Relaxed structures from a DFT study of these cases:
- the reaction Zr(CF3COO)2* + F* + CF3COOH(g) → Zr(CF3COO)3* + HF(g) at a top Zr atom (originally bonded to 6 F) on β-ZrF4(100)
- the reaction Zr(CF3COO)3* + F* → Zr vacancy + ZrF(CF3COO)3(g) at a top Zr atom (originally bonded to 6 F) on β-ZrF4(100)
- the reaction Zr* + 4 F* → Zr vacancy + ZrF4(g) at a top Zr atom (originally bonded to 6 F) on β-ZrF4(100)
- the reaction Zr* + 4 F* + 3 CF3COOH(g) → Zr vacancy + ZrF(CF3COO)3(g) + 3 HF(g) at a top Zr atom (originally bonded to 6 F) on β-ZrF4(100)
- the etch reaction ZrF4(s) + 3 CF3COOH(g) → ZrF(CF3COO)3(g) + 3 HF(g) of bulk ZrF4 (C2/c)
- a top Zr atom (originally bonded to 6 F) carrying 2 CF3COO (the surface has 2 F fewer) on β-ZrF4(100)
- a top Zr atom (originally bonded to 6 F) carrying 3 CF3COO (the surface has 3 F fewer) on β-ZrF4(100)

They can include metastable forms and reference structures, such as a clean host or a free molecule. Learned potentials proposed many of the starting structures, and made any amorphous part.

A slab (C4F132O4Zr32), relaxed in r2SCAN+rVV10 with the first 54 atoms held:
172
Lattice="12.5928 0 0 3.1541 12.1914 0 0 0 32.5" pbc="T T F"
F 8.293 0.229 6.013
F 3.203 1.425 6
F 3.574 6.325 6.014
F 11.076 7.521 6
F 10.513 4.226 6.604
F 6.764 6.041 6.618
F 5.794 10.322 6.604
F 14.638 12.137 6.618
F 1.495 4.386 6.896
F 9.369 10.482 6.896
F 5.878 0.895 7.079
F 13.751 6.991 7.079
F 4.005 3.724 7.285
F 11.879 9.819 7.285
Zr 4.113 1.719 7.613
Zr 2.83 5.574 7.57
Zr 11.987 7.815 7.613
Zr 10.704 11.67 7.57
F 10.845 2.102 8.087
F 6.126 8.197 8.088
F 8.74 5.354 8.188
F 4.021 11.45 8.188
F 11.486 5.972 8.32
F 6.767 12.068 8.32
F 4.787 5.819 8.4
F 12.66 11.915 8.4
Zr 11.532 0.152 8.48
Zr 10.416 4.125 8.471
Zr 6.812 6.248 8.48
Zr 5.697 10.221 8.471
F 7.436 0.999 9.049
F 2.662 2.151 9
F 2.717 7.094 9.049
F 10.536 8.247 9.001
F 0.376 1.393 9.327
F 5.309 2.244 9.284
F 8.855 3.015 9.265
F 12.305 3.808 9.312
F 6.688 4.335 9.289
F 8.249 7.488 9.327
F 13.182 8.34 9.285
F 4.135 9.111 9.265
F 7.586 9.904 9.312
F 14.561 10.431 9.289
F 2.225 4.56 9.396
F 10.1 10.656 9.396
F 10.72 0.757 10.428
Zr 7.088 2.545 10.386
Zr 1.327 2.974 10.4
F 10.132 5.055 10.414
F 6.001 6.853 10.428
Zr 2.369 8.641 10.386
Zr 9.201 9.069 10.4
F 5.413 11.15 10.414
F 6.207 0.959 11.448
F 1.837 1.202 11.448
F 14.078 7.056 11.447
F 9.709 7.276 11.446
F 8.638 1.645 11.508
F 3.095 3.349 11.497
F 5.618 3.477 11.545
F 8.027 4.048 11.479
F 13.405 4.648 11.545
F 3.92 7.733 11.483
F 10.957 9.425 11.496
F 13.485 9.581 11.544
F 3.309 10.145 11.457
F 8.659 10.742 11.534
F 12.277 2.464 11.556
F 7.578 8.544 11.568
F 12.212 0.093 12.343
Zr 9.387 5.388 12.349
F 5.586 9.582 12.35
Zr 4.663 11.489 12.335
Zr 10.609 1.463 12.367
F 10.288 3.484 12.387
F 7.498 6.184 12.382
Zr 5.89 7.563 12.367
F 5.101 5.683 12.753
F 11.393 5.676 12.787
F 6.666 11.784 12.777
F 12.955 11.797 12.769
F 2.703 5.196 13.146
F 10.556 11.261 13.109
F 4.618 1.79 13.176
Zr 4.304 3.82 13.166
Zr 13.408 5.999 13.171
F 12.468 7.88 13.158
Zr 12.174 9.911 13.169
Zr 8.676 12.073 13.159
F 1.498 0.662 13.963
F 6.924 1.234 13.975
F 9.326 1.816 14.035
F 2.665 2.857 14.039
F 6.252 3.635 14.036
F 13.096 4.065 14.019
F 9.392 6.748 13.962
F 2.168 7.382 13.969
F 4.58 7.898 13.958
F 14.089 9.763 14.039
F 8.374 10.131 14.034
F 3.936 10.425 13.983
F 11.82 1.853 14.05
F 8.671 4.317 14.084
F 7.093 7.968 14.075
F 10.542 8.925 14.063
F 4.863 0.161 15.101
Zr 0.977 2.331 15.125
Zr 7.795 2.707 15.119
F 4.2 4.596 15.108
F 12.753 6.291 15.144
Zr 8.857 8.394 15.139
Zr 3.107 8.855 15.12
F 12 10.697 15.097
F 3.485 7.037 16.145
F 4.869 9.234 16.133
F 8.218 0.928 16.231
F 2.616 1.493 16.208
F 6.038 2.177 16.194
F 8.089 6.752 16.178
F 13.943 8.389 16.232
F 0.234 0.735 16.279
F 12.097 3.124 16.303
F 1.873 3.916 16.27
F 10.515 7.498 16.256
F 9.736 9.961 16.27
F 2.728 10.492 16.304
F 9.47 3.115 16.384
F 7.297 4.24 16.454
F 7.434 9.129 16.474
Zr 3.364 5.155 17.034
Zr 11.199 11.216 17.048
Zr 4.466 1.101 17.054
Zr 12.428 7.273 17.083
F 5.409 5.791 17.152
F 6.662 11.465 17.163
F 13.253 11.567 17.155
F 4.107 3.214 17.347
F 11.619 5.357 17.402
F 14.139 6.109 17.446
F 11.906 9.283 17.382
F 9.332 12.131 17.435
F 10.892 1.495 17.943
Zr 10.765 3.561 17.94
Zr 7.304 5.743 17.868
Zr 15.163 11.875 17.895
Zr 5.988 9.562 17.964
F 9.24 5.164 18.056
F 4.394 10.953 18.239
F 7.121 7.635 18.483
F 4.656 8.358 18.615
O 14.541 9.882 18.786
F 4.273 1.147 18.919
F 3.551 5.277 18.893
F 11.349 11.378 18.919
O 0.655 1.139 18.976
O 12.58 3.286 19.027
F 12.294 7.302 18.96
F 6.846 4.778 19.413
C 0.621 2.286 19.458
F 6.867 10.132 19.53
F 9.909 3.256 19.594
C 14.264 10.475 19.855
O 14.421 11.731 19.941
F 2.301 3.549 20.535
C 1.456 2.54 20.74
F 12.392 9.586 20.959
F 2.137 1.462 21.094
F 14.243 8.459 21.073
C 13.72 9.682 21.06
F 13.212 2.871 21.729
F 14.023 10.3 22.198

A slab (C4F132O4Zr32), relaxed in r2SCAN+rVV10 with the first 54 atoms held:
172
Lattice="12.5928 0 0 3.1541 12.1914 0 0 0 32.5" pbc="T T F"
F 8.293 0.229 6.013
F 3.203 1.425 6
F 3.574 6.325 6.014
F 11.076 7.521 6
F 10.513 4.226 6.604
F 6.764 6.041 6.618
F 5.794 10.322 6.604
F 14.638 12.137 6.618
F 1.495 4.386 6.896
F 9.369 10.482 6.896
F 5.878 0.895 7.079
F 13.751 6.991 7.079
F 4.005 3.724 7.285
F 11.879 9.819 7.285
Zr 4.113 1.719 7.613
Zr 2.83 5.574 7.57
Zr 11.987 7.815 7.613
Zr 10.704 11.67 7.57
F 10.845 2.102 8.087
F 6.126 8.197 8.088
F 8.74 5.354 8.188
F 4.021 11.45 8.188
F 11.486 5.972 8.32
F 6.767 12.068 8.32
F 4.787 5.819 8.4
F 12.66 11.915 8.4
Zr 11.532 0.152 8.48
Zr 10.416 4.125 8.471
Zr 6.812 6.248 8.48
Zr 5.697 10.221 8.471
F 7.436 0.999 9.049
F 2.662 2.151 9
F 2.717 7.094 9.049
F 10.536 8.247 9.001
F 0.376 1.393 9.327
F 5.309 2.244 9.284
F 8.855 3.015 9.265
F 12.305 3.808 9.312
F 6.688 4.335 9.289
F 8.249 7.488 9.327
F 13.182 8.34 9.285
F 4.135 9.111 9.265
F 7.586 9.904 9.312
F 14.561 10.431 9.289
F 2.225 4.56 9.396
F 10.1 10.656 9.396
F 10.72 0.757 10.428
Zr 7.088 2.545 10.386
Zr 1.327 2.974 10.4
F 10.132 5.055 10.414
F 6.001 6.853 10.428
Zr 2.369 8.641 10.386
Zr 9.201 9.069 10.4
F 5.413 11.15 10.414
F 6.189 0.958 11.437
F 9.718 7.282 11.445
F 3.312 10.147 11.448
F 1.837 1.202 11.458
F 8.636 1.641 11.507
F 3.105 3.347 11.481
F 8.027 4.051 11.473
F 14.093 7.063 11.461
F 3.927 7.737 11.481
F 10.965 9.428 11.484
F 13.49 9.595 11.543
F 8.659 10.742 11.528
F 12.279 2.463 11.558
F 5.619 3.464 11.556
F 13.406 4.645 11.554
F 7.58 8.543 11.571
F 12.214 0.091 12.339
Zr 9.39 5.396 12.341
Zr 4.665 11.483 12.339
Zr 10.616 1.464 12.369
F 10.29 3.485 12.379
F 7.502 6.191 12.375
Zr 5.886 7.561 12.373
F 5.593 9.583 12.359
F 5.107 5.677 12.754
F 11.39 5.671 12.793
F 6.671 11.786 12.793
F 12.961 11.797 12.785
F 2.711 5.216 13.121
F 12.461 7.876 13.125
F 10.56 11.262 13.094
F 4.613 1.788 13.217
Zr 4.286 3.82 13.163
Zr 13.403 5.995 13.189
Zr 12.174 9.904 13.15
Zr 8.685 12.076 13.15
F 6.951 1.269 13.914
F 1.491 0.622 13.987
F 9.345 1.834 14.025
F 2.621 2.861 13.992
F 6.23 3.656 14.043
F 9.395 6.76 13.964
F 2.143 7.371 14.029
F 4.561 7.885 13.96
F 8.375 10.113 14.011
F 3.909 10.394 13.96
F 11.843 1.841 14.061
F 13.112 4.098 14.057
F 8.654 4.339 14.052
F 7.085 7.957 14.088
F 10.557 8.926 14.069
F 14.048 9.745 14.076
F 4.995 0.132 15.119
Zr 7.793 2.73 15.08
F 4.161 4.589 15.11
Zr 8.856 8.404 15.141
F 11.954 10.721 15.09
Zr 0.989 2.299 15.153
F 12.707 6.336 15.157
Zr 3.11 8.858 15.154
F 2.749 1.486 16.116
F 4.896 9.211 16.122
F 8.254 0.936 16.187
F 6.093 2.17 16.193
F 8.114 6.753 16.192
F 3.479 7.038 16.189
F 9.455 3.186 16.299
F 12.096 3.2 16.252
F 1.893 3.851 16.322
F 10.52 7.548 16.288
F 13.934 8.432 16.309
F 9.751 10.001 16.254
F 2.794 10.533 16.276
F 0.367 0.804 16.427
F 7.274 4.269 16.426
F 7.453 9.127 16.483
Zr 11.251 11.234 16.993
F 13.281 11.498 17.015
Zr 4.531 1.103 17.057
Zr 3.352 5.133 17.055
Zr 12.42 7.282 17.11
F 6.777 11.467 17.138
F 5.373 5.772 17.221
F 4.165 3.21 17.348
F 11.599 5.377 17.441
F 14.114 6.088 17.417
F 11.867 9.335 17.494
F 9.432 12.141 17.491
F 10.883 1.507 17.671
Zr 10.745 3.532 17.873
Zr 7.301 5.739 17.869
Zr 5.986 9.613 17.963
Zr 15.106 11.805 17.993
F 9.231 5.135 18.083
F 4.51 11.085 18.169
F 7.088 7.621 18.475
F 4.645 8.441 18.637
F 14.791 10.116 18.806
F 4.334 1.14 18.923
F 3.439 5.164 18.927
O 12.49 3.212 19.044
F 12.325 7.316 18.987
O 11.568 11.737 18.977
O 0.393 1.032 19.293
F 9.775 3.032 19.434
F 6.858 4.774 19.421
F 6.952 10.125 19.502
C 13.037 2.232 19.617
O 10.505 0.017 19.67
C 12.441 12.138 19.817
C 1.257 2.56 20.896
F 1.664 3.822 20.896
F 7.663 1.212 20.975
F 2.307 1.757 21.009
C 8.684 0.379 21.176
F 11.384 11.482 21.809
F 9.591 0.974 21.936
F 13.038 2.365 21.947

A slab (C4F132O4Zr32), relaxed in r2SCAN+rVV10 with the first 54 atoms held:
172
Lattice="12.5928 0 0 3.1541 12.1914 0 0 0 32.5" pbc="T T F"
F 8.293 0.229 6.013
F 3.203 1.425 6
F 3.574 6.325 6.014
F 11.076 7.521 6
F 10.513 4.226 6.604
F 6.764 6.041 6.618
F 5.794 10.322 6.604
F 14.638 12.137 6.618
F 1.495 4.386 6.896
F 9.369 10.482 6.896
F 5.878 0.895 7.079
F 13.751 6.991 7.079
F 4.005 3.724 7.285
F 11.879 9.819 7.285
Zr 4.113 1.719 7.613
Zr 2.83 5.574 7.57
Zr 11.987 7.815 7.613
Zr 10.704 11.67 7.57
F 10.845 2.102 8.087
F 6.126 8.197 8.088
F 8.74 5.354 8.188
F 4.021 11.45 8.188
F 11.486 5.972 8.32
F 6.767 12.068 8.32
F 4.787 5.819 8.4
F 12.66 11.915 8.4
Zr 11.532 0.152 8.48
Zr 10.416 4.125 8.471
Zr 6.812 6.248 8.48
Zr 5.697 10.221 8.471
F 7.436 0.999 9.049
F 2.662 2.151 9
F 2.717 7.094 9.049
F 10.536 8.247 9.001
F 0.376 1.393 9.327
F 5.309 2.244 9.284
F 8.855 3.015 9.265
F 12.305 3.808 9.312
F 6.688 4.335 9.289
F 8.249 7.488 9.327
F 13.182 8.34 9.285
F 4.135 9.111 9.265
F 7.586 9.904 9.312
F 14.561 10.431 9.289
F 2.225 4.56 9.396
F 10.1 10.656 9.396
F 10.72 0.757 10.428
Zr 7.088 2.545 10.386
Zr 1.327 2.974 10.4
F 10.132 5.055 10.414
F 6.001 6.853 10.428
Zr 2.369 8.641 10.386
Zr 9.201 9.069 10.4
F 5.413 11.15 10.414
F 6.197 0.956 11.434
F 14.055 7.06 11.438
F 1.842 1.206 11.457
F 8.636 1.645 11.509
F 3.102 3.362 11.491
F 5.622 3.478 11.543
F 8.032 4.047 11.482
F 9.71 7.281 11.453
F 3.924 7.733 11.485
F 10.975 9.432 11.462
F 13.49 9.585 11.542
F 3.315 10.139 11.46
F 8.655 10.732 11.541
F 12.277 2.461 11.557
F 13.418 4.637 11.558
F 7.577 8.54 11.57
F 12.218 0.09 12.326
Zr 4.664 11.485 12.333
Zr 10.609 1.464 12.363
F 10.297 3.488 12.389
Zr 9.392 5.392 12.35
F 7.498 6.179 12.387
Zr 5.897 7.561 12.373
F 5.591 9.582 12.365
F 5.091 5.68 12.744
F 11.397 5.686 12.783
F 6.665 11.791 12.776
F 12.956 11.807 12.77
Zr 12.168 9.916 13.15
F 10.561 11.29 13.072
F 4.613 1.794 13.165
Zr 4.3 3.821 13.159
F 2.694 5.192 13.19
Zr 13.404 6.006 13.193
F 12.461 7.894 13.198
Zr 8.677 12.078 13.153
F 6.919 1.263 13.947
F 2.202 7.438 13.857
F 1.494 0.643 13.977
F 9.329 1.832 14.033
F 2.652 2.843 14.013
F 6.249 3.65 14.025
F 13.07 4.033 14.006
F 9.399 6.732 13.979
F 4.605 7.875 13.97
F 10.47 8.954 13.95
F 14.09 9.817 14.026
F 3.932 10.422 13.99
F 11.818 1.809 14.052
F 8.682 4.319 14.083
F 7.128 7.954 14.09
F 8.356 10.171 14.068
F 4.89 0.204 15.103
Zr 0.978 2.329 15.1
Zr 7.789 2.72 15.101
F 4.192 4.554 15.122
Zr 8.896 8.407 15.141
Zr 3.082 8.839 15.083
F 11.942 10.658 15.072
F 12.868 6.269 15.154
F 3.409 6.999 16.122
F 10.692 7.581 16.143
F 13.898 8.397 16.121
F 4.86 9.183 16.102
F 8.187 0.924 16.169
F 2.629 1.488 16.194
F 6.051 2.211 16.221
F 0.254 0.736 16.322
F 12.051 3.07 16.266
F 1.857 3.887 16.262
F 8.246 6.787 16.277
F 9.74 9.963 16.292
F 9.431 3.09 16.43
F 7.294 4.306 16.389
F 2.736 10.426 16.365
F 7.429 9.111 16.47
F 13.279 11.625 16.943
Zr 4.475 1.103 17.049
Zr 3.344 5.134 17.036
Zr 11.216 11.243 17.029
F 5.394 5.791 17.127
F 6.698 11.447 17.112
Zr 12.468 7.318 17.237
F 11.656 5.317 17.329
F 4.096 3.206 17.377
F 11.945 9.374 17.447
F 14.094 6.026 17.493
F 9.341 12.142 17.46
Zr 7.294 5.747 17.848
Zr 15.113 11.881 17.846
Zr 10.792 3.575 17.915
Zr 5.948 9.595 17.917
F 10.821 1.465 17.996
F 9.22 5.094 18.08
F 4.419 11.067 18.125
F 6.95 7.625 18.454
F 4.496 8.522 18.603
O 13.937 8.219 18.795
F 4.198 1.103 18.908
O 12.698 3.16 18.888
F 3.57 5.311 18.889
F 11.515 7.26 18.875
F 11.501 11.592 18.863
O 14.488 10.38 19.062
O 0.352 0.957 19.285
F 6.838 4.772 19.388
C 14.449 9.143 19.407
C 13.138 2.173 19.522
F 6.822 10.129 19.499
F 10.171 3.351 19.685
F 2.448 3.297 20.336
C 1.45 2.509 20.736
C 2.47 8.853 20.8
F 2.863 7.595 20.902
F 3.497 9.663 21.053
F 1.948 1.416 21.291
F 13.311 3.166 21.643
F 14.106 9.087 21.715

A slab (C4F132O4Zr32), relaxed in r2SCAN+rVV10 with the first 54 atoms held:
172
Lattice="12.5928 0 0 3.1541 12.1914 0 0 0 32.5" pbc="T T F"
F 8.293 0.229 6.013
F 3.203 1.425 6
F 3.574 6.325 6.014
F 11.076 7.521 6
F 10.513 4.226 6.604
F 6.764 6.041 6.618
F 5.794 10.322 6.604
F 14.638 12.137 6.618
F 1.495 4.386 6.896
F 9.369 10.482 6.896
F 5.878 0.895 7.079
F 13.751 6.991 7.079
F 4.005 3.724 7.285
F 11.879 9.819 7.285
Zr 4.113 1.719 7.613
Zr 2.83 5.574 7.57
Zr 11.987 7.815 7.613
Zr 10.704 11.67 7.57
F 10.845 2.102 8.087
F 6.126 8.197 8.088
F 8.74 5.354 8.188
F 4.021 11.45 8.188
F 11.486 5.972 8.32
F 6.767 12.068 8.32
F 4.787 5.819 8.4
F 12.66 11.915 8.4
Zr 11.532 0.152 8.48
Zr 10.416 4.125 8.471
Zr 6.812 6.248 8.48
Zr 5.697 10.221 8.471
F 7.436 0.999 9.049
F 2.662 2.151 9
F 2.717 7.094 9.049
F 10.536 8.247 9.001
F 0.376 1.393 9.327
F 5.309 2.244 9.284
F 8.855 3.015 9.265
F 12.305 3.808 9.312
F 6.688 4.335 9.289
F 8.249 7.488 9.327
F 13.182 8.34 9.285
F 4.135 9.111 9.265
F 7.586 9.904 9.312
F 14.561 10.431 9.289
F 2.225 4.56 9.396
F 10.1 10.656 9.396
F 10.72 0.757 10.428
Zr 7.088 2.545 10.386
Zr 1.327 2.974 10.4
F 10.132 5.055 10.414
F 6.001 6.853 10.428
Zr 2.369 8.641 10.386
Zr 9.201 9.069 10.4
F 5.413 11.15 10.414
F 1.837 1.197 11.443
F 14.091 7.04 11.429
F 9.703 7.28 11.444
F 6.197 0.959 11.46
F 8.63 1.641 11.488
F 3.106 3.352 11.484
F 8.023 4.059 11.46
F 3.923 7.739 11.491
F 10.946 9.427 11.516
F 3.308 10.153 11.455
F 8.654 10.752 11.531
F 12.277 2.462 11.558
F 5.619 3.462 11.559
F 13.41 4.633 11.561
F 7.57 8.553 11.565
F 13.495 9.577 11.553
Zr 9.384 5.39 12.347
Zr 4.657 11.485 12.34
F 12.202 0.095 12.359
Zr 10.602 1.463 12.361
F 10.277 3.481 12.383
F 7.498 6.197 12.382
Zr 5.89 7.562 12.374
F 5.579 9.582 12.366
F 12.955 11.785 12.735
F 5.1 5.677 12.763
F 11.391 5.674 12.77
F 6.664 11.775 12.799
F 12.464 7.885 13.098
F 10.558 11.253 13.11
F 4.607 1.779 13.217
Zr 4.296 3.811 13.171
F 2.704 5.202 13.16
Zr 13.406 6.009 13.157
Zr 12.184 9.919 13.187
Zr 8.68 12.067 13.155
F 1.472 0.66 13.938
F 6.902 1.2 14.006
F 9.279 1.774 13.98
F 2.607 2.863 13.974
F 6.249 3.633 14.045
F 8.623 4.339 14.031
F 9.408 6.771 13.966
F 2.176 7.394 13.955
F 4.589 7.887 13.978
F 8.405 10.126 14.032
F 3.917 10.409 14
F 11.791 1.894 14.059
F 13.069 4.1 14.074
F 7.105 7.981 14.078
F 10.603 8.938 14.147
F 14.073 9.75 14.081
F 4.828 0.128 15.138
Zr 0.954 2.328 15.117
Zr 7.808 2.71 15.12
F 4.193 4.534 15.129
F 12.726 6.365 15.088
Zr 3.107 8.831 15.145
F 12.041 10.79 15.111
Zr 8.868 8.394 15.156
F 2.659 1.44 16.071
F 5.987 2.159 16.148
F 9.587 3.178 16.095
F 0.205 0.672 16.186
F 8.043 6.727 16.175
F 3.51 6.983 16.156
F 4.881 9.212 16.153
F 8.191 0.97 16.285
F 1.925 3.854 16.27
F 10.438 7.573 16.32
F 13.98 8.329 16.265
F 9.745 10.077 16.276
F 12.18 3.077 16.441
F 2.711 10.449 16.365
F 7.47 9.119 16.489
F 7.362 4.163 16.553
Zr 4.437 1.05 16.996
Zr 3.364 5.109 17.056
F 11.497 5.37 17.12
Zr 12.392 7.228 17.062
Zr 11.252 11.244 17.079
F 5.411 5.687 17.232
F 6.665 11.401 17.171
F 11.962 9.303 17.319
F 13.294 11.751 17.266
F 4.137 3.124 17.379
F 14.107 6.044 17.409
F 6.122 0.028 17.582
Zr 10.685 3.554 17.927
Zr 7.345 5.704 17.919
Zr 15.295 11.883 17.922
Zr 6.012 9.44 17.979
F 11.305 1.561 18.213
F 9.288 5.278 18.192
F 4.387 10.73 18.312
F 7.206 7.627 18.5
O 1.248 0.997 18.617
F 9.069 2.808 18.65
F 4.725 8.161 18.58
O 3.462 1.151 18.874
F 3.437 5.107 18.929
F 12.211 7.219 18.926
O 14.462 9.989 18.859
F 11.315 11.289 18.958
C 2.28 1.049 19.306
F 11.688 3.985 19.465
F 6.822 4.893 19.527
F 6.816 10.134 19.545
C 14.414 10.592 19.957
O 14.812 11.794 20.039
C 2.118 0.978 20.846
F 12.691 9.338 20.951
F 1.106 1.749 21.232
C 13.889 9.859 21.205
F 4.996 11.898 21.176
F 3.222 1.355 21.475
F 14.735 8.868 21.507
F 13.799 10.683 22.241

A slab (C6F134O6Zr32), relaxed in r2SCAN+rVV10 with the first 54 atoms held:
178
Lattice="12.5928 0 0 3.1541 12.1914 0 0 0 32.5" pbc="T T F"
F 8.293 0.229 6.013
F 3.203 1.425 6
F 3.574 6.325 6.014
F 11.076 7.521 6
F 10.513 4.226 6.604
F 6.764 6.041 6.618
F 5.794 10.322 6.604
F 14.638 12.137 6.618
F 1.495 4.386 6.896
F 9.369 10.482 6.896
F 5.878 0.895 7.079
F 13.751 6.991 7.079
F 4.005 3.724 7.285
F 11.879 9.819 7.285
Zr 4.113 1.719 7.613
Zr 2.83 5.574 7.57
Zr 11.987 7.815 7.613
Zr 10.704 11.67 7.57
F 10.845 2.102 8.087
F 6.126 8.197 8.088
F 8.74 5.354 8.188
F 4.021 11.45 8.188
F 11.486 5.972 8.32
F 6.767 12.068 8.32
F 4.787 5.819 8.4
F 12.66 11.915 8.4
Zr 11.532 0.152 8.48
Zr 10.416 4.125 8.471
Zr 6.812 6.248 8.48
Zr 5.697 10.221 8.471
F 7.436 0.999 9.049
F 2.662 2.151 9
F 2.717 7.094 9.049
F 10.536 8.247 9.001
F 0.376 1.393 9.327
F 5.309 2.244 9.284
F 8.855 3.015 9.265
F 12.305 3.808 9.312
F 6.688 4.335 9.289
F 8.249 7.488 9.327
F 13.182 8.34 9.285
F 4.135 9.111 9.265
F 7.586 9.904 9.312
F 14.561 10.431 9.289
F 2.225 4.56 9.396
F 10.1 10.656 9.396
F 10.72 0.757 10.428
Zr 7.088 2.545 10.386
Zr 1.327 2.974 10.4
F 10.132 5.055 10.414
F 6.001 6.853 10.428
Zr 2.369 8.641 10.386
Zr 9.201 9.069 10.4
F 5.413 11.15 10.414
F 6.186 0.961 11.44
F 9.72 7.285 11.447
F 3.316 10.145 11.445
F 1.841 1.207 11.463
F 8.635 1.641 11.505
F 3.113 3.359 11.479
F 8.031 4.049 11.475
F 14.078 7.067 11.455
F 3.93 7.741 11.488
F 10.982 9.433 11.451
F 13.493 9.6 11.539
F 8.656 10.736 11.534
F 12.277 2.463 11.558
F 5.62 3.468 11.553
F 13.424 4.635 11.566
F 7.581 8.539 11.575
F 12.219 0.091 12.324
Zr 9.394 5.397 12.342
Zr 4.664 11.479 12.334
Zr 10.615 1.466 12.364
F 10.293 3.488 12.384
F 7.502 6.186 12.378
Zr 5.892 7.561 12.381
F 5.6 9.584 12.365
F 5.098 5.677 12.751
F 11.396 5.676 12.785
F 6.67 11.796 12.784
F 12.964 11.806 12.781
F 12.453 7.89 13.149
Zr 12.17 9.912 13.131
F 10.566 11.286 13.055
F 4.62 1.79 13.219
Zr 4.288 3.82 13.157
F 2.703 5.209 13.177
Zr 13.4 6.005 13.213
Zr 8.682 12.073 13.153
F 6.941 1.257 13.938
F 2.178 7.431 13.928
F 1.488 0.608 13.99
F 9.332 1.838 14.018
F 2.621 2.842 13.971
F 6.241 3.655 14.028
F 13.091 4.061 14.04
F 9.406 6.75 13.969
F 4.592 7.88 13.98
F 10.499 8.966 13.965
F 8.359 10.142 14.035
F 3.905 10.386 13.953
F 11.832 1.809 14.062
F 8.658 4.341 14.055
F 7.12 7.945 14.1
F 14.04 9.791 14.064
F 4.976 0.144 15.132
Zr 0.993 2.301 15.121
Zr 7.789 2.735 15.074
F 4.182 4.548 15.123
Zr 8.899 8.41 15.14
Zr 3.079 8.852 15.129
F 11.917 10.721 15.08
F 12.81 6.326 15.156
F 2.738 1.469 16.115
F 10.678 7.636 16.147
F 4.864 9.197 16.128
F 8.251 0.955 16.189
F 6.087 2.187 16.21
F 12.096 3.15 16.237
F 3.436 7.008 16.166
F 13.917 8.44 16.237
F 9.457 3.179 16.295
F 1.904 3.819 16.293
F 8.235 6.781 16.261
F 9.759 10.004 16.261
F 2.792 10.549 16.265
F 0.362 0.776 16.421
F 7.284 4.298 16.408
F 7.449 9.127 16.475
Zr 3.346 5.116 17.046
Zr 11.253 11.25 16.979
F 13.294 11.546 16.961
Zr 4.522 1.096 17.056
F 5.382 5.766 17.216
F 6.737 11.455 17.163
F 11.655 5.325 17.347
Zr 12.438 7.298 17.276
F 4.144 3.19 17.376
F 14.083 5.983 17.409
F 9.429 12.133 17.488
F 11.918 9.427 17.554
F 10.903 1.503 17.668
Zr 10.755 3.553 17.846
Zr 7.316 5.746 17.861
Zr 5.97 9.589 17.942
Zr 15.111 11.851 17.921
F 9.246 5.114 18.073
F 4.443 11.046 18.18
F 7.015 7.63 18.456
F 4.568 8.444 18.61
O 14.675 9.981 18.736
F 11.299 7.287 18.8
F 4.348 1.11 18.925
F 3.454 5.192 18.919
O 13.783 7.946 18.918
O 12.512 3.226 19.016
O 11.607 11.851 18.958
O 0.419 1.043 19.229
C 14.474 8.89 19.321
F 9.82 3.022 19.424
F 6.904 4.807 19.436
F 6.849 10.109 19.526
C 13.052 2.24 19.578
O 13.73 12.163 19.637
C 12.503 12.185 19.789
C 2.483 8.745 20.741
F 2.363 1.812 20.925
C 1.254 2.538 20.875
F 7.742 1.213 21.029
F 1.566 3.825 20.964
F 2.946 7.524 20.953
F 3.452 9.634 20.953
C 8.809 0.435 21.172
F 14.085 8.992 21.619
F 11.606 11.523 21.847
F 9.736 1.079 21.866
F 13.062 2.208 21.912
